Relaxed structures: Fm-3m Au(111) on C2/c SnNb2O6(100)

4 cells of Au(111) on 1 of SnNb2O6(100), with [1-21] along [010]; the film is strained by −3.2% and −4.5% in the plane and +5.1% along its normal. The learned potential PET-MAD placed the film on the substrate, for up to three pairs of terminations. DFT then relaxed up to 6 Å on each side of the interface, with the rest of the substrate held and the rest of the film rigid, and the same atoms of each slab alone.

The interface (Au20Nb12O36Sn6), relaxed in r2SCAN+rVV10:
74
Lattice="4.8764 0 0 0 5.5504 0 0 0 50.4" pbc="T T F"
Sn 1.002 0.714 6.641
O 1.975 4.568 7.414
O 2.613 1.699 7.535
O 4.797 0.149 8.492
O 0.109 2.809 8.584
Nb 3.534 1.459 9.086
Nb 1.266 4.153 9.05
O 2.714 3.182 9.949
O 2.186 0.389 9.977
O 4.595 1.603 11.011
O 0.252 4.394 10.951
Nb 1.17 0.624 11.853
Nb 3.706 3.399 11.853
O 2.236 2.053 12.311
O 2.641 4.829 12.311
O 0.387 0.192 13.51
O 4.489 2.967 13.51
Sn 3.736 1.088 14.746
Sn 1.141 3.863 14.746
O 0.387 1.984 15.983
O 4.489 4.759 15.983
O 2.236 0.122 17.182
O 2.641 2.897 17.182
Nb 1.17 1.551 17.639
Nb 3.706 4.326 17.639
O 4.569 0.594 18.489
O 0.307 3.369 18.489
O 2.131 1.731 19.542
O 2.745 4.506 19.542
Nb 3.608 0.774 20.392
Nb 1.268 3.55 20.392
O 4.674 2.203 20.85
O 0.203 4.978 20.85
O 2.825 0.342 22.049
O 2.051 3.117 22.049
Sn 1.298 1.238 23.285
Sn 3.579 4.013 23.285
O 2.825 2.134 24.522
O 2.051 4.909 24.522
O 4.674 0.272 25.721
O 0.203 3.047 25.721
Nb 3.613 1.696 26.169
Nb 1.281 4.465 26.191
O 2.727 3.486 27.033
O 2.195 0.684 27.096
O 0.26 4.693 28.045
O 4.612 1.911 28.061
Nb 1.175 0.951 28.946
Nb 3.777 3.633 28.955
O 2.355 2.269 29.448
O 2.526 4.93 29.602
O 0.416 0.483 30.55
O 4.761 3.329 30.462
Sn 1.368 4.41 31.395
Au 2.422 2.981 33.51
Au 2.414 0.251 33.604
Au 4.848 1.619 33.616
Au 4.816 4.395 33.79
Au 3.098 1.642 36.12
Au 0.671 0.254 36.204
Au 0.671 3.014 36.2
Au 3.097 4.409 36.176
Au 3.858 0.248 38.645
Au 1.42 1.635 38.645
Au 3.858 3.023 38.645
Au 1.42 4.41 38.645
Au 2.232 0.241 41.153
Au 4.67 1.629 41.153
Au 2.232 3.016 41.153
Au 4.67 4.404 41.153
Au 0.605 0.242 43.724
Au 3.043 1.63 43.724
Au 0.605 3.017 43.724
Au 3.043 4.405 43.724

The strained slab of Fm-3m Au(111) alone (Au20), relaxed in r2SCAN+rVV10:
20
Lattice="4.8764 0 0 0 5.5504 0 0 0 24" pbc="T T F"
Au 2.397 0.23 7.004
Au 4.835 1.617 7.003
Au 2.397 3.005 7.004
Au 4.835 4.393 7.004
Au 0.763 0.241 9.549
Au 3.201 1.629 9.548
Au 0.763 3.016 9.549
Au 3.201 4.404 9.549
Au 3.985 0.249 12.006
Au 1.546 1.637 12.006
Au 3.985 3.025 12.006
Au 1.546 4.412 12.006
Au 2.358 0.243 14.514
Au 4.796 1.631 14.514
Au 2.358 3.018 14.514
Au 4.796 4.406 14.514
Au 0.732 0.244 17.085
Au 3.17 1.631 17.085
Au 0.732 3.019 17.085
Au 3.17 4.407 17.085
